Relaxed structures from a DFT study of these cases:
- an O vacancy with added Cl near the interface of amorphous Al2O3 on amorphous InGaZnO4
- an O vacancy near the interface of amorphous Al2O3 on amorphous InGaZnO4

They can include metastable forms and reference structures, such as a clean host or a free molecule. Learned potentials proposed many of the starting structures, and made any amorphous part.

A periodic cell (Al52ClGa20In20O157Zn20, net moment 1 μB), relaxed in r2SCAN:
270
Lattice="11 0 0 0 11 0 0 0 25.6374" pbc="T T T"
O 7.571 9.51 0.213
O 0.261 9.928 0.214
Ga 8.279 3.77 0.339
In 2.531 3.971 0.556
Zn 3.53 0.56 0.718
O 5.679 7.197 0.651
Zn 7.007 0.284 0.762
Ga 5.665 5.314 1.115
O 8.953 5.346 1.098
In 3.555 7.54 1.088
O 1.373 7.739 1.124
In 9.403 9.097 1.053
O 5.826 3.235 1.203
In 10.934 6.157 1.194
O 3.813 5.414 1.328
O 9.067 2.672 1.613
O 3.321 9.82 1.601
O 0.381 0.965 1.732
O 3.054 2.213 1.672
Zn 10.97 2.892 1.663
Zn 1.44 9.665 1.842
O 0.921 4.476 2.179
O 5.806 0.297 2.374
O 8.746 10.642 2.415
O 9.627 7.56 2.531
Ga 5.769 2.128 2.605
O 6.373 5.561 2.876
Zn 8.428 5.835 2.97
Ga 10.327 0.309 3.08
O 4.273 7.706 3.093
Ga 2.817 2.037 3.471
Zn 8.841 2.892 3.525
O 0.363 9.739 3.487
In 4.241 9.883 3.51
O 1.022 6.718 3.689
O 7.145 2.114 3.833
O 4.567 2.699 3.914
Zn 4.96 4.714 4.002
Ga 1.303 4.878 3.992
Ga 10.711 7.989 3.981
In 7.343 10.933 4.134
O 2.88 0.369 4.178
O 9.369 4.572 4.245
Zn 2.846 7.123 4.278
In 6.016 7.332 4.3
O 1.575 3.014 4.35
O 10.075 1.477 4.469
O 5.998 9.394 4.478
O 3.173 5.195 4.586
O 7.926 6.897 4.978
Zn 1.564 10.195 5.04
O 2.925 8.841 5.129
O 8.758 10.058 5.432
Ga 5.702 2.446 5.517
O 6.16 4.253 5.533
Zn 0.115 2.958 5.675
O 10.649 8.142 5.782
O 6.55 0.898 5.934
O 0.833 4.925 5.921
In 8.285 4.993 5.957
O 5.035 6.832 6.123
In 2.774 4.104 6.442
In 9.749 0.545 6.456
O 4.126 2.376 6.605
In 8.641 8.247 6.572
O 0.806 10.768 6.737
Zn 0.267 6.55 6.761
In 3.858 8.307 6.936
O 9.713 2.632 7.018
Zn 2.725 0.946 7.09
O 1.49 2.538 7.177
Zn 5.657 5.403 7.349
O 4.12 10.415 7.321
O 9.379 6.32 7.389
O 1.732 7.691 7.613
In 6.321 10.83 7.665
O 7.415 4.423 7.781
O 7.016 8.829 7.784
Ga 0.793 9.3 7.886
O 8.412 0.413 8.112
O 4.013 4.542 8.092
In 8.073 2.546 8.485
O 6.062 1.864 8.63
Ga 4.402 2.71 8.552
O 10.099 9.055 8.634
In 0.234 3.051 8.795
Zn 8.507 5.517 9.009
O 3.299 1.187 9.131
O 4.181 8.334 9.05
O 5.95 6.12 9.248
Ga 3.847 10.233 9.231
O 1.928 9.776 9.35
O 10.887 1.161 9.634
O 9.415 3.812 9.623
Zn 2.252 7.636 9.577
In 6.303 8.154 9.637
O 5.654 10.398 9.864
In 9.319 10.881 9.948
O 1.753 3.867 9.954
Zn 1.6 0.529 10.108
Ga 9.983 7.881 10.125
Ga 4.676 5.264 10.245
O 8.316 7.05 10.235
O 4.585 3.389 10.383
O 0.502 6.926 10.364
Zn 6.092 1.305 10.549
O 8.048 1.484 10.581
O 3.206 6.397 10.736
Ga 2.912 2.956 11.155
O 9.73 9.337 11.309
In 1.294 5.327 11.514
In 9.222 2.824 11.639
O 2.209 1.361 11.706
O 3.414 9.336 11.798
Zn 7.506 6.213 11.902
O 5.442 5.9 11.968
Ga 4.24 7.477 11.953
O 5.923 8.45 11.971
O -0.001 3.683 12.1
O 5.243 1.198 12.256
Zn 5.073 10.3 12.278
O 8.184 4.515 12.413
O 2.873 4.197 12.491
O 10.163 1.129 12.808
Ga 0.989 1.27 13.059
Ga 9.812 8.86 13.08
O 8.332 7.632 13.278
Ga 2.326 9.136 13.29
Zn 4.402 4.831 13.364
O 0.595 8.262 13.37
O 3.273 7.357 13.496
O 0.707 5.564 13.613
Ga 5.96 2.007 13.694
Ga 6.729 8.406 13.735
O 7.819 2.15 13.827
Al 0.082 3.965 13.833
O 1.546 10.743 13.926
O 5.926 3.819 13.961
Al 7.81 3.99 14.043
O 6.297 10.148 14.063
O 1.077 2.599 14.307
Al 0.742 6.96 14.575
O 9.508 9.888 14.557
In 9.345 1.02 14.788
O 9.569 3.886 14.778
O 3.142 9.221 15.105
O 5.828 7.541 15.24
O 7.496 5.368 15.266
O 4.125 5.692 15.298
Al 3.634 7.495 15.306
O 5.366 1.422 15.395
O 10.295 7.231 15.527
Al 1.974 10.42 15.656
Al 6.23 10.896 15.654
O 3.118 3.384 15.83
O 1.995 6.761 15.757
Al 5.774 5.708 15.86
Al 8.787 6.455 15.982
Al 9.879 8.951 16.011
Al 1.472 2.502 16.064
Al 2.511 5.036 16.09
O 7.873 0.225 16.236
O 2.311 0.978 16.297
O 0.774 4.246 16.339
O 10.634 1.847 16.393
Al 4.613 2.714 16.428
O 8.269 8.16 16.367
O 0.484 9.659 16.388
Al 9.984 3.565 16.59
O 5.732 4.077 16.732
O 5.574 9.722 16.787
O 8.195 2.786 16.923
Al 6.581 8.197 16.9
Al 7.421 4.352 17.14
O 9.089 5.155 17.177
O 4.001 7.641 17.282
O 6.677 6.336 17.445
Al 7.937 1.196 17.713
O 2.747 10.136 17.7
Al 4.218 9.292 17.826
O 2.665 5.204 17.863
O 4.299 1.907 17.952
O 1.599 2.516 18.096
Al 0.999 9.564 18.101
Al 2.66 1.012 18.153
Al 2.783 6.868 18.348
O 10.384 3.476 18.471
Al 1.236 4.285 18.506
O 1.415 7.938 18.582
O 10.195 9.064 18.599
O 6.526 0.637 18.657
O 9.347 0.839 18.721
Al 10.943 1.776 18.672
O 6.821 8.554 18.678
O 0.872 0.177 18.851
O 0.222 5.756 18.865
Al 7.22 6.898 19.143
Al 9.648 5.002 19.17
O 8.933 6.699 19.327
Al 10.723 7.426 19.277
Cl 7.569 3.985 19.367
Al 5.068 1.504 19.518
O 4.592 9.308 19.609
Al 9.488 10.327 19.651
Al 6.402 10.013 19.76
O 3.327 0.821 19.909
O 3.501 6.724 19.974
O 1.881 4.248 20.312
O 6 6.281 20.291
O 0.451 1.908 20.474
O 7.997 10.203 20.509
O 5.701 2.795 20.65
Al 0.983 0.192 20.74
Al 4.88 7.731 20.751
O 2.045 9.729 20.847
O 5.568 0.301 20.872
O 9.805 4.696 20.948
Al 5.904 4.61 21.033
O 0.065 7.473 21.005
Al 3.756 10.392 20.979
Al 2.877 5.498 21.07
O 10.435 10.386 21.091
O 6.271 8.69 21.418
Al 1.295 3.029 21.467
O 4.255 4.636 21.788
Al 0.037 5.796 21.848
Al 1.619 8.193 21.784
Al 6.515 1.635 21.895
O 3.657 8.312 21.988
Al 7.577 9.624 22.133
O 1.804 6.341 22.167
O 8.188 2.359 22.255
Al 8.832 4.231 22.395
O 7.127 4.867 22.358
O 2.661 2.442 22.509
O 1.002 0.438 22.551
O 0.492 4.037 22.653
O 3.871 10.94 22.781
Al 10.582 10.258 22.884
O 6.93 0.093 23.013
Al 4.07 3.352 23.009
O 9.04 9.095 22.995
O 9.722 5.958 23.07
O 5.561 2.409 23.208
Al 2.46 0.845 23.325
O 0.733 8.857 23.273
O 5.028 6.473 23.566
Al 4.137 7.934 23.634
Al 6.567 5.79 23.784
Al 9.257 7.484 23.777
Al 5.325 10.835 23.813
Al 8.693 1.768 23.878
O 9.976 0.56 24.171
O 9.306 3.566 24.173
O 7.57 7.19 24.23
Al 0.096 3.95 24.34
O 5.348 9.128 24.267
O 2.81 8.058 24.749
O 4.011 3.475 24.756
O 2.14 0.554 24.986
Al 1.027 8.4 25.016
Al 5.683 2.642 25.082
O 6.671 4.627 25.138
O 7.495 1.978 25.193
O 0.967 5.175 25.224
O 10.256 7.669 25.227
Al 6.548 8.251 25.233
O 5.189 0.816 25.287
O 0.556 2.588 25.347
Al 0.427 0.76 25.508

A periodic cell (Al52ClGa20In20O157Zn20, charge +1), relaxed in r2SCAN:
270
Lattice="11 0 0 0 11 0 0 0 25.6374" pbc="T T T"
O 7.566 9.505 0.229
O 0.252 9.926 0.24
Ga 8.284 3.764 0.346
In 2.538 3.969 0.562
Zn 6.971 0.273 0.738
Zn 3.52 0.554 0.71
O 5.689 7.203 0.682
Ga 5.671 5.317 1.122
O 8.963 5.336 1.117
In 3.559 7.535 1.089
O 1.374 7.735 1.136
In 9.397 9.091 1.063
O 5.831 3.23 1.215
In 10.938 6.154 1.189
O 3.818 5.41 1.347
O 9.067 2.664 1.627
O 3.324 9.819 1.612
O 0.388 0.966 1.749
O 3.057 2.205 1.675
Zn 10.971 2.89 1.663
Zn 1.444 9.659 1.848
O 0.919 4.472 2.192
O 5.815 0.286 2.385
O 9.631 7.553 2.543
O 8.764 10.617 2.455
Ga 5.78 2.117 2.61
O 6.379 5.56 2.893
Zn 8.437 5.825 2.978
Ga 10.341 0.303 3.094
O 4.281 7.704 3.101
Ga 2.828 2.025 3.471
Zn 8.842 2.882 3.532
O 0.377 9.732 3.502
In 4.255 9.878 3.511
O 1.03 6.711 3.709
O 7.149 2.1 3.849
O 4.577 2.688 3.919
Zn 4.966 4.701 4.003
Ga 1.314 4.871 3.996
Ga 10.72 7.984 3.985
In 7.357 10.92 4.144
O 2.896 0.362 4.192
O 9.357 4.558 4.267
Zn 2.855 7.116 4.276
In 6.021 7.327 4.302
O 1.598 3.006 4.365
O 10.084 1.465 4.492
O 6.007 9.388 4.489
O 3.182 5.187 4.591
O 7.924 6.895 4.997
Zn 1.578 10.187 5.043
O 2.934 8.831 5.134
Ga 5.715 2.429 5.52
O 6.163 4.24 5.544
O 8.759 10.053 5.467
Zn 0.116 2.941 5.674
O 10.648 8.127 5.786
O 0.835 4.904 5.924
O 6.577 0.892 5.952
In 8.273 4.99 5.968
O 5.044 6.821 6.126
In 2.778 4.064 6.422
In 9.754 0.535 6.485
O 4.138 2.348 6.603
In 8.653 8.237 6.592
O 0.806 10.748 6.733
Zn 0.271 6.533 6.751
In 3.864 8.291 6.935
O 9.719 2.616 7.034
Zn 2.741 0.926 7.089
O 1.494 2.511 7.174
O 4.132 10.393 7.314
Zn 5.647 5.385 7.359
O 9.385 6.304 7.393
O 1.733 7.675 7.604
In 6.334 10.814 7.672
O 7.421 4.413 7.792
O 7.022 8.808 7.791
Ga 0.794 9.283 7.881
O 8.42 0.399 8.141
O 4 4.519 8.069
In 8.078 2.538 8.506
O 6.068 1.86 8.64
Ga 4.405 2.699 8.554
O 10.097 9.041 8.616
In 0.238 3.033 8.792
Zn 8.521 5.501 9.02
O 4.183 8.316 9.046
O 3.317 1.159 9.118
Ga 3.859 10.211 9.226
O 5.931 6.102 9.251
O 1.934 9.752 9.336
O 10.917 1.117 9.566
O 9.432 3.802 9.633
Zn 2.242 7.614 9.57
In 6.295 8.134 9.639
O 5.681 10.376 9.831
O 1.732 3.862 9.96
In 9.334 10.903 9.985
Zn 1.623 0.509 10.09
Ga 9.972 7.877 10.109
O 8.302 7.049 10.219
Ga 4.665 5.259 10.268
O 0.479 6.909 10.341
O 4.562 3.387 10.378
Zn 6.1 1.277 10.548
O 8.056 1.498 10.583
O 3.19 6.391 10.736
Ga 2.896 2.959 11.166
O 9.705 9.331 11.29
In 1.255 5.314 11.522
O 2.204 1.352 11.683
In 9.217 2.835 11.68
O 3.413 9.34 11.782
Zn 7.496 6.229 11.909
Ga 4.229 7.476 11.948
O 5.428 5.901 11.973
O 5.919 8.446 11.953
O 5.235 1.191 12.239
O 0.001 3.661 12.158
Zn 5.049 10.296 12.319
O 8.16 4.527 12.398
O 2.86 4.202 12.494
O 10.141 1.075 12.756
Ga 0.964 1.244 13.019
Ga 9.803 8.877 13.073
O 8.322 7.648 13.259
O 0.58 8.27 13.344
Ga 2.319 9.133 13.278
Zn 4.385 4.833 13.38
O 3.261 7.366 13.487
O 0.68 5.586 13.584
Ga 5.952 2.008 13.678
Ga 6.719 8.407 13.732
O 7.812 2.148 13.777
Al 0.121 3.972 13.918
O 1.542 10.734 13.904
O 5.916 3.818 13.954
Al 7.796 3.995 14.032
O 6.273 10.147 14.054
O 1.069 2.531 14.284
O 9.497 9.904 14.547
Al 0.723 6.974 14.56
In 9.339 1.038 14.77
O 9.537 3.845 14.755
O 3.142 9.227 15.095
O 5.823 7.547 15.233
O 7.491 5.38 15.253
O 4.114 5.7 15.292
Al 3.619 7.5 15.303
O 5.358 1.429 15.378
O 10.277 7.248 15.511
Al 1.97 10.425 15.639
Al 6.215 10.901 15.649
O 1.979 6.771 15.739
O 3.113 3.392 15.807
Al 5.767 5.719 15.854
Al 1.475 2.498 16.034
Al 8.772 6.474 15.98
Al 9.87 8.967 16.003
O 0.736 4.248 16.118
Al 2.476 5.037 16.062
O 7.862 0.242 16.217
O 2.313 0.979 16.287
O 10.631 1.848 16.406
Al 4.61 2.727 16.411
O 8.259 8.181 16.36
O 0.479 9.667 16.374
Al 9.979 3.575 16.566
O 5.73 4.089 16.722
O 5.564 9.726 16.784
O 8.192 2.797 16.918
Al 6.575 8.207 16.898
Al 7.42 4.364 17.133
O 9.094 5.167 17.162
O 3.985 7.637 17.277
O 6.682 6.345 17.437
Al 7.93 1.206 17.7
O 2.743 10.142 17.696
O 2.601 5.198 17.838
Al 4.208 9.289 17.823
O 4.3 1.923 17.938
Al 2.661 1.025 18.136
O 1.601 2.548 18.056
Al 0.995 9.575 18.087
Al 2.76 6.861 18.339
O 10.411 3.506 18.443
O 6.521 0.646 18.649
Al 10.937 1.782 18.622
Al 1.257 4.274 18.614
O 1.405 7.947 18.576
O 10.192 9.079 18.595
O 9.34 0.851 18.711
O 6.808 8.559 18.677
O 0.875 0.193 18.83
O 0.238 5.758 18.914
Al 7.219 6.905 19.141
Al 9.648 5.014 19.164
O 8.936 6.71 19.314
Al 10.722 7.443 19.285
Cl 7.573 3.997 19.36
Al 5.07 1.525 19.506
O 4.581 9.317 19.61
Al 9.479 10.341 19.644
Al 6.394 10.024 19.754
O 3.323 0.849 19.895
O 3.492 6.71 19.959
O 1.913 4.23 20.349
O 5.998 6.29 20.293
O 0.458 1.929 20.44
O 7.989 10.207 20.505
Al 0.979 0.21 20.721
O 5.703 2.809 20.651
Al 4.867 7.739 20.741
O 5.56 0.317 20.864
O 9.797 4.706 20.945
O 2.052 9.749 20.855
Al 5.908 4.622 21.04
O 0.059 7.498 21.016
Al 3.755 10.43 20.959
Al 2.885 5.51 21.095
O 10.433 10.402 21.081
O 6.253 8.701 21.423
Al 1.29 3.009 21.492
O 4.265 4.654 21.812
Al 0.024 5.808 21.843
Al 1.622 8.205 21.79
Al 6.515 1.645 21.894
O 3.638 8.267 21.995
Al 7.572 9.626 22.128
O 1.784 6.338 22.172
O 8.191 2.364 22.264
Al 8.836 4.233 22.399
O 7.129 4.871 22.368
O 0.99 0.475 22.535
O 2.666 2.447 22.53
O 0.466 4.022 22.656
O 3.865 10.935 22.774
Al 10.58 10.271 22.874
O 6.925 0.095 23.01
Al 4.075 3.36 23.021
O 9.038 9.1 22.991
O 9.719 5.961 23.076
O 5.564 2.411 23.215
Al 2.454 0.839 23.323
O 0.739 8.882 23.282
O 5.029 6.468 23.627
Al 4.133 7.926 23.642
Al 6.573 5.788 23.797
Al 9.256 7.491 23.777
Al 5.319 10.832 23.804
Al 8.691 1.766 23.884
O 9.976 0.559 24.18
O 9.302 3.565 24.195
O 7.573 7.192 24.242
Al 0.095 3.941 24.348
O 5.342 9.128 24.273
O 4.019 3.476 24.77
O 2.807 8.062 24.762
O 2.13 0.534 24.983
Al 1.025 8.409 25.021
Al 5.685 2.641 25.088
O 7.492 1.97 25.202
O 6.681 4.628 25.158
O 0.973 5.164 25.232
O 10.257 7.671 25.231
Al 6.541 8.247 25.238
O 5.184 0.81 25.287
O 0.559 2.582 25.36
Al 0.421 0.755 25.515

A periodic cell (Al52ClGa20In20O157Zn20, charge +1), relaxed in HSE06:
270
Lattice="11 0 0 0 11 0 0 0 25.6374" pbc="T T T"
O 7.562 9.487 0.229
O 0.233 9.913 0.218
Ga 8.284 3.76 0.327
In 2.546 3.974 0.55
O 5.67 7.206 0.644
Zn 6.931 0.249 0.703
Zn 3.508 0.565 0.695
Ga 5.661 5.327 1.103
O 8.97 5.329 1.092
In 3.553 7.541 1.067
O 1.371 7.724 1.111
In 9.39 9.077 1.051
O 5.819 3.229 1.204
In 10.938 6.141 1.162
O 3.812 5.422 1.312
O 9.064 2.682 1.622
Zn 10.973 2.882 1.628
O 3.316 9.822 1.597
O 0.369 0.95 1.722
O 3.031 2.216 1.666
Zn 1.435 9.662 1.815
O 0.91 4.471 2.188
O 5.808 0.291 2.36
O 9.644 7.541 2.519
O 8.774 10.58 2.468
Ga 5.792 2.114 2.595
O 6.364 5.58 2.873
Zn 8.43 5.812 2.946
Ga 10.343 0.291 3.08
O 4.278 7.713 3.074
Ga 2.834 2.025 3.464
Zn 8.843 2.865 3.531
O 0.388 9.727 3.485
In 4.249 9.882 3.482
O 1.048 6.71 3.7
O 7.15 2.073 3.837
O 4.586 2.676 3.902
Ga 10.737 7.977 3.949
Zn 4.979 4.686 3.996
Ga 1.337 4.872 3.981
In 7.355 10.914 4.131
O 2.897 0.356 4.163
O 9.307 4.558 4.263
Zn 2.868 7.116 4.26
In 6.001 7.34 4.285
O 1.618 3.011 4.369
O 6.002 9.393 4.435
O 10.101 1.456 4.478
O 3.196 5.184 4.583
O 7.888 6.908 4.988
Zn 1.585 10.178 5.031
O 2.947 8.829 5.125
Ga 5.71 2.418 5.51
O 6.163 4.226 5.533
O 8.737 10.069 5.477
Zn 0.13 2.955 5.681
O 10.62 8.123 5.742
O 6.571 0.886 5.944
O 0.851 4.916 5.906
In 8.24 5.018 5.947
O 5.05 6.848 6.12
In 2.783 4.059 6.404
In 9.761 0.533 6.464
In 8.639 8.234 6.545
O 4.146 2.346 6.597
Zn 0.271 6.553 6.721
O 0.805 10.744 6.725
In 3.861 8.306 6.921
O 9.745 2.587 7.038
Zn 2.756 0.947 7.099
O 1.504 2.53 7.185
O 4.151 10.402 7.294
Zn 5.636 5.399 7.365
O 9.377 6.324 7.36
O 1.728 7.708 7.604
In 6.367 10.82 7.663
O 7.434 4.425 7.773
O 7.06 8.822 7.797
Ga 0.816 9.317 7.912
O 4 4.512 8.028
O 8.441 0.415 8.132
In 8.094 2.548 8.483
O 6.093 1.878 8.647
Ga 4.429 2.718 8.55
O 10.136 9.074 8.662
In 0.254 3.012 8.807
Zn 8.554 5.508 8.993
O 4.198 8.334 9.018
O 3.344 1.173 9.122
Ga 3.889 10.231 9.187
O 5.93 6.116 9.264
O 1.977 9.778 9.345
O 10.959 1.114 9.606
O 9.437 3.786 9.611
Zn 2.265 7.629 9.566
In 6.295 8.141 9.619
O 5.703 10.374 9.793
O 1.724 3.883 9.963
In 9.371 10.898 9.953
Zn 1.67 0.516 10.144
Ga 9.987 7.896 10.135
O 8.331 7.044 10.218
Ga 4.696 5.286 10.325
O 4.557 3.423 10.365
O 0.5 6.936 10.369
Zn 6.148 1.243 10.544
O 8.101 1.475 10.585
O 3.222 6.432 10.748
Ga 2.898 2.997 11.156
O 9.71 9.351 11.31
In 1.275 5.343 11.524
O 2.216 1.403 11.725
In 9.218 2.832 11.673
O 3.409 9.358 11.845
Zn 7.529 6.231 11.917
O 5.448 5.926 12.001
Ga 4.235 7.506 11.98
O 5.914 8.468 11.961
O 10.984 3.707 12.11
O 5.297 1.195 12.246
O 8.174 4.515 12.414
Zn 5.035 10.314 12.38
O 2.879 4.251 12.469
O 10.178 1.153 12.828
Ga 1.003 1.288 13.087
Ga 9.801 8.88 13.088
O 8.317 7.665 13.255
Ga 2.309 9.139 13.325
Zn 4.391 4.852 13.405
O 0.577 8.275 13.382
O 3.269 7.367 13.516
O 0.684 5.586 13.601
Ga 5.972 2.02 13.698
Ga 6.715 8.412 13.741
O 7.828 2.164 13.824
Al 0.076 3.984 13.846
O 1.548 10.757 13.944
O 5.927 3.827 13.959
Al 7.808 4.004 14.053
O 6.268 10.146 14.082
O 1.094 2.633 14.308
Al 0.719 6.966 14.584
O 9.496 9.905 14.561
In 9.337 1.034 14.797
O 9.563 3.903 14.782
O 3.12 9.221 15.122
O 5.836 7.548 15.244
O 7.493 5.379 15.274
O 4.123 5.705 15.318
Al 3.61 7.497 15.328
O 5.359 1.434 15.387
O 10.268 7.24 15.524
Al 1.965 10.428 15.683
Al 6.215 10.908 15.67
O 3.114 3.398 15.84
O 1.977 6.754 15.757
Al 5.774 5.722 15.877
Al 8.768 6.467 16.015
Al 9.868 8.96 16.009
Al 1.463 2.516 16.072
Al 2.501 5.042 16.109
O 7.858 0.246 16.233
O 2.301 0.993 16.303
O 0.766 4.254 16.341
O 10.623 1.859 16.367
Al 4.609 2.724 16.433
O 8.263 8.178 16.38
O 0.468 9.664 16.396
Al 9.978 3.571 16.594
O 5.732 4.085 16.732
O 5.562 9.727 16.794
O 8.193 2.792 16.93
Al 6.572 8.207 16.908
Al 7.419 4.354 17.142
O 9.083 5.157 17.186
O 3.982 7.647 17.284
O 6.681 6.345 17.444
Al 7.933 1.204 17.717
O 2.731 10.144 17.69
Al 4.202 9.298 17.828
O 2.648 5.213 17.875
O 4.296 1.912 17.951
O 1.585 2.522 18.098
Al 0.984 9.568 18.108
Al 2.654 1.023 18.154
Al 2.77 6.874 18.359
O 10.379 3.481 18.474
Al 1.223 4.29 18.515
O 1.406 7.945 18.591
O 10.191 9.067 18.607
O 6.521 0.642 18.657
O 9.347 0.844 18.716
Al 10.94 1.784 18.689
O 6.795 8.549 18.684
O 0.865 0.18 18.858
O 0.213 5.761 18.876
Al 7.212 6.898 19.149
Al 9.638 5.009 19.172
O 8.925 6.705 19.326
Al 10.714 7.431 19.286
Cl 7.556 4.005 19.367
Al 5.067 1.508 19.515
O 4.576 9.318 19.608
Al 9.484 10.334 19.647
Al 6.39 10.014 19.764
O 3.328 0.826 19.899
O 3.499 6.724 19.975
O 1.876 4.25 20.317
O 5.995 6.288 20.302
O 0.451 1.908 20.479
O 7.99 10.204 20.498
O 5.7 2.803 20.649
Al 0.969 0.191 20.744
Al 4.872 7.739 20.746
O 5.563 0.311 20.871
O 9.791 4.701 20.948
O 2.039 9.735 20.855
Al 5.897 4.617 21.041
O 0.056 7.476 21.012
Al 3.745 10.403 20.967
Al 2.872 5.501 21.073
O 10.422 10.389 21.091
O 6.256 8.711 21.408
Al 1.291 3.032 21.467
O 4.248 4.638 21.798
Al 0.028 5.795 21.84
Al 1.61 8.193 21.783
Al 6.513 1.646 21.886
O 3.646 8.303 21.986
Al 7.572 9.632 22.12
O 1.792 6.341 22.162
O 8.181 2.367 22.256
Al 8.826 4.236 22.395
O 7.118 4.866 22.368
O 2.647 2.441 22.518
O 0.982 0.437 22.552
O 0.476 4.033 22.646
O 3.856 10.943 22.768
Al 10.569 10.253 22.879
O 6.933 0.101 23.005
Al 4.065 3.343 23.005
O 9.027 9.092 22.988
O 9.719 5.954 23.07
O 5.551 2.397 23.207
Al 2.441 0.837 23.317
O 0.72 8.854 23.274
O 5.034 6.491 23.584
Al 4.133 7.945 23.629
Al 6.564 5.791 23.788
Al 9.256 7.483 23.766
Al 5.317 10.848 23.779
Al 8.678 1.762 23.869
O 9.956 0.55 24.167
O 9.298 3.561 24.177
O 7.572 7.187 24.229
Al 0.091 3.928 24.33
O 5.346 9.144 24.255
O 2.808 8.067 24.749
O 4.012 3.471 24.752
O 2.117 0.533 24.976
Al 1.017 8.399 25.008
Al 5.68 2.643 25.077
O 7.486 1.981 25.189
O 6.67 4.636 25.153
O 0.974 5.132 25.231
O 10.25 7.661 25.223
Al 6.537 8.246 25.211
O 5.179 0.811 25.271
O 0.535 2.564 25.334
Al 0.404 0.744 25.492
